Relaxed crystal structures

GdRh2B2C (I4/mmm), relaxed in r2SCAN:
{"group": "I4/mmm", "cell": {"a": 3.79, "c": 10.324}, "sites": [["Gd", "2a", 0, 0, 0], ["Rh", "4d", 0, 0.5, 0.25], ["B", "4e", 0, 0, 0.3552], ["C", "2b", 0, 0, 0.5]]}

LiYRh4B4 (F222), relaxed in r2SCAN:
{"group": "F222", "cell": {"a": 5.915, "b": 9.022, "c": 10.368}, "sites": [["Y", "4a", 0, 0, 0], ["Li", "4c", 0.25, 0.25, 0.25], ["Rh", "8g", 0, 0, 0.3672], ["Rh", "8h", 0.25, 0.25, 0.6209], ["B", "8f", 0, 0.322, 0], ["B", "8i", 0.25, 0.5662, 0.25]]}

LiRhB (Fddd), relaxed in r2SCAN:
{"group": "Fddd", "origin": 1, "cell": {"a": 6.724, "b": 8.654, "c": 9.993}, "sites": [["Li", "16e", 0.1702, 0, 0], ["Rh", "16g", 0, 0, 0.3623], ["B", "16f", 0, 0.3116, 0]]}

LiRhB (Fddd), relaxed in r2SCAN:
{"group": "Fddd", "origin": 1, "cell": {"a": 5.641, "b": 9.28, "c": 10.923}, "sites": [["Li", "16g", 0, 0, 0.11], ["Rh", "16g", 0, 0, 0.371], ["B", "16f", 0, 0.3307, 0]]}

CaRhPdB2 (F222), relaxed in r2SCAN:
{"group": "F222", "cell": {"a": 6.088, "b": 9.453, "c": 10.282}, "sites": [["Ca", "4a", 0, 0, 0], ["Ca", "4c", 0.25, 0.25, 0.25], ["Rh", "8g", 0, 0, 0.3656], ["Pd", "8h", 0.25, 0.25, 0.6166], ["B", "8f", 0, 0.332, 0], ["B", "8i", 0.25, 0.5622, 0.25]]}

NaLuRh4B4 (F222), relaxed in r2SCAN:
{"group": "F222", "cell": {"a": 5.821, "b": 9.094, "c": 10.501}, "sites": [["Lu", "4a", 0, 0, 0], ["Na", "4c", 0.25, 0.25, 0.25], ["Rh", "8g", 0, 0, 0.3697], ["Rh", "8h", 0.25, 0.25, 0.6208], ["B", "8f", 0, 0.3219, 0], ["B", "8i", 0.25, 0.5703, 0.25]]}

LiLaRh4B4 (F222), relaxed in r2SCAN:
{"group": "F222", "cell": {"a": 6.003, "b": 9.117, "c": 10.456}, "sites": [["La", "4a", 0, 0, 0], ["Li", "4c", 0.25, 0.25, 0.25], ["Rh", "8g", 0, 0, 0.3655], ["Rh", "8h", 0.25, 0.25, 0.6213], ["B", "8f", 0, 0.3267, 0], ["B", "8i", 0.25, 0.5679, 0.25]]}

LiCaRh4B4 (F222), relaxed in r2SCAN:
{"group": "F222", "cell": {"a": 5.979, "b": 9.035, "c": 10.304}, "sites": [["Ca", "4a", 0, 0, 0], ["Li", "4c", 0.25, 0.25, 0.25], ["Rh", "8g", 0, 0, 0.3673], ["Rh", "8h", 0.25, 0.25, 0.6197], ["B", "8f", 0, 0.3212, 0], ["B", "8i", 0.25, 0.5683, 0.25]]}

CaMgRh4B4 (F222), relaxed in r2SCAN:
{"group": "F222", "cell": {"a": 5.762, "b": 9.105, "c": 10.613}, "sites": [["Ca", "4a", 0, 0, 0], ["Mg", "4c", 0.25, 0.25, 0.25], ["Rh", "8g", 0, 0, 0.3692], ["Rh", "8h", 0.25, 0.25, 0.6229], ["B", "8f", 0, 0.3231, 0], ["B", "8i", 0.25, 0.5693, 0.25]]}

LuYRh4B4 (F222), relaxed in r2SCAN:
{"group": "F222", "cell": {"a": 6.183, "b": 9.07, "c": 10.052}, "sites": [["Y", "4a", 0, 0, 0], ["Lu", "4c", 0.25, 0.25, 0.25], ["Rh", "8g", 0, 0, 0.3659], ["Rh", "8h", 0.25, 0.25, 0.6171], ["B", "8f", 0, 0.3147, 0], ["B", "8i", 0.25, 0.5625, 0.25]]}

YRhB2 (Pnma), no spin, relaxed in r2SCAN:
{"group": "Pnma", "cell": {"a": 5.938, "b": 5.353, "c": 6.316}, "sites": [["Y", "4c", 0.0112, 0.25, 0.6608], ["Rh", "4c", 0.1915, 0.25, 0.1822], ["B", "8d", 0.3786, 0.0917, 0.4652]]}
